Relaxed surfaces of BeCP2 (I-42d)

Miller indices refer to the conventional cell with roughly a = 4.6 Å, c = 9.2 Å. A slab's termination, or an adsorbate's site, needn't be the most stable one. Unless it was free, the lattice is the bulk crystal's, which may come from another functional.

A (116) slab (16 Be, 16 C and 32 P atoms), relaxed in r2SCAN+rVV10 with the first 26 atoms held:
64
Lattice="6.5843 0 0 0 10.8407 0 0 0 23.5273" pbc="T T F"
P 1.533 0.329 9.827
P 0.113 5.749 9.827
P 5.052 0.122 9.921
P 3.179 5.543 9.921
C 0 0.686 10.892
Be 3.292 0.686 10.892
C 1.646 6.106 10.892
Be 4.938 6.106 10.892
P 3.405 2.75 11.185
P 4.825 8.17 11.185
P 6.471 2.543 11.278
P 1.759 7.964 11.278
Be 1.646 3.107 12.249
C 4.938 3.107 12.249
Be 0 8.528 12.249
C 3.292 8.528 12.249
P 1.533 5.171 12.542
P 0.113 10.591 12.542
P 5.052 4.964 12.635
P 3.179 10.385 12.635
C 1.646 0.108 13.607
Be 4.938 0.108 13.607
C 0 5.528 13.607
Be 3.292 5.528 13.607
P 4.825 2.171 13.899
P 3.405 7.592 13.899
P 0.232 1.073 6.886
P 1.414 6.494 6.886
P 3.057 0.794 7.009
P 5.173 6.214 7.009
Be 2.476 4.66 7.063
Be 5.754 10.08 7.063
C 4.264 4.788 7.312
C 3.966 10.208 7.312
Be 5.033 1.268 8.045
Be 3.198 6.688 8.045
C 1.64 1.227 8.202
C 0.006 6.648 8.202
P 1.748 3.116 8.477
P 4.735 3.468 8.481
P 6.482 8.536 8.477
P 3.496 8.888 8.481
Be 6.572 3.683 9.485
Be 1.659 9.103 9.485
C 3.247 3.669 9.599
C 4.984 9.089 9.599
P 1.756 1.961 14.024
P 6.474 7.381 14.024
C 3.32 2.47 14.952
Be 0.04 2.566 15.029
C 4.91 7.891 14.952
Be 1.606 7.986 15.029
P 0.297 4.634 15.28
P 1.349 10.055 15.28
P 3.382 4.269 15.403
P 4.848 9.689 15.403
C 1.946 5.17 15.846
C 6.284 10.59 15.846
Be 5.085 5.202 16.193
Be 3.145 10.622 16.193
P 6.005 1.314 16.646
P 2.225 6.734 16.646
P 3.793 1.668 16.715
P 4.437 7.089 16.715

A (102) slab (14 Be, 14 C and 28 P atoms), relaxed in r2SCAN+rVV10:
56
Lattice="4.6558 0 0 0 12.9078 0 0 0 23.5348" pbc="T T F"
P 3.532 2.016 6.56
P 3.777 4.936 6.782
P 3.197 11.326 6.886
P 3.458 7.813 7.014
Be 4.331 0.162 7.143
Be 4.449 9.657 7.118
C 4.4 3.371 7.332
C 4.534 6.408 7.459
Be 2.421 1.519 8.431
Be 2.395 4.73 8.521
P 1.292 6.48 8.483
P 1.336 9.615 8.491
P 1.043 3.166 8.571
C 2.316 8.033 8.578
C 2.359 11.198 8.584
P 1.213 12.707 8.62
P 3.687 1.471 10.118
P 3.361 7.952 10.143
Be 0.022 9.559 10.12
P 3.512 11.277 10.078
C 0.025 12.776 10.137
C 0.079 3.056 10.224
Be 0.01 6.301 10.197
P 3.568 4.545 10.271
Be 2.37 1.394 11.737
P 1.219 3.12 11.711
C 2.377 4.629 11.755
P 1.394 6.256 11.767
C 2.377 7.884 11.779
P 1.219 9.392 11.824
Be 2.37 11.119 11.798
P 1.026 12.71 11.767
Be 0.01 6.211 13.337
P 3.568 7.967 13.264
C 0.079 9.456 13.311
Be 0.022 2.954 13.415
P 3.361 4.561 13.392
P 3.687 11.042 13.417
C 0.025 12.645 13.398
P 3.512 1.235 13.457
P 1.213 12.713 14.915
C 2.359 1.315 14.951
P 1.336 2.898 15.043
C 2.316 4.48 14.957
Be 2.395 7.783 15.013
P 1.043 9.346 14.963
P 1.292 6.033 15.052
Be 2.421 10.994 15.104
C 4.534 6.105 16.076
C 4.4 9.142 16.203
Be 4.449 2.856 16.417
Be 4.331 12.351 16.392
P 3.458 4.7 16.521
P 3.197 1.186 16.649
P 3.777 7.577 16.752
P 3.532 10.497 16.975

A (114) slab (12 Be, 12 C and 24 P atoms), relaxed in r2SCAN+rVV10 with the first 16 atoms held:
48
Lattice="6.5843 0 0 3.2921 7.958 0 0 0 23.9368" pbc="T T F"
P 3.405 4.594 10.518
Be 3.292 2.51 10.582
C 6.584 2.51 10.582
P 6.471 4.406 10.645
P 8.117 7.211 11.442
C 4.938 5.127 11.506
Be 8.23 5.127 11.506
P 5.052 7.023 11.57
P 6.698 1.87 12.367
Be 3.292 7.744 12.431
C 6.584 7.744 12.431
P 3.179 1.682 12.494
P 4.825 4.487 13.291
C 1.646 2.403 13.355
Be 4.938 2.403 13.355
P 8.344 4.299 13.419
P 6.844 2.278 6.569
P 3.01 2.066 6.726
Be 5.793 0.508 7.062
C 4.018 0.786 7.318
P 1.864 4.501 7.691
Be 5.035 2.445 7.754
C 1.628 2.63 7.888
P 4.943 4.511 8.186
Be 6.753 5.467 8.434
P 6.804 7.594 8.647
C 3.323 5.223 8.743
P 3.207 7.138 8.7
P 1.548 1.981 9.599
Be 4.961 7.868 9.626
C 8.301 7.837 9.735
P 5.085 1.762 9.75
C 3.285 5.058 14.224
P 6.719 7.133 14.209
Be 6.567 5.061 14.362
P 3.22 6.948 14.356
P 1.54 1.725 15.162
C 8.261 7.618 15.183
P 5.103 1.535 15.291
Be 4.98 7.629 15.274
C 6.615 2.263 15.928
Be 3.388 2.418 15.866
P 3.673 4.446 15.988
P 6.723 3.908 16.425
C 5.37 5.004 16.364
Be 8.433 5.112 16.81
P 7.799 7.051 17.017
P 5.607 6.69 17.069

A (001) slab (6 Be, 6 C and 12 P atoms), relaxed in r2SCAN+rVV10 with the first 8 atoms held:
24
Lattice="4.6558 0 0 0 4.6558 0 0 0 25.9311" pbc="T T F"
P 1.004 1.164 11.29
P 3.652 3.492 11.29
Be 2.328 0 12.407
C 0 2.328 12.407
P 3.492 1.324 13.524
P 1.164 3.332 13.524
Be 0 0 14.642
C 2.328 2.328 14.642
P 1.64 1.458 6.87
P 3.019 3.196 6.871
Be 0.001 2.327 7.863
C 2.329 4.655 7.987
P 3.522 0.985 9.046
P 1.135 3.669 9.046
Be 2.328 2.327 10.146
C 0.002 4.655 10.197
P 1.327 1.163 15.717
P 3.355 3.488 15.784
C 2.33 4.651 16.84
Be 0.033 2.302 17.002
P 1.007 3.966 17.989
P 3.176 1.119 18.096
C 0.204 0.865 18.478
Be 1.396 2.049 18.818
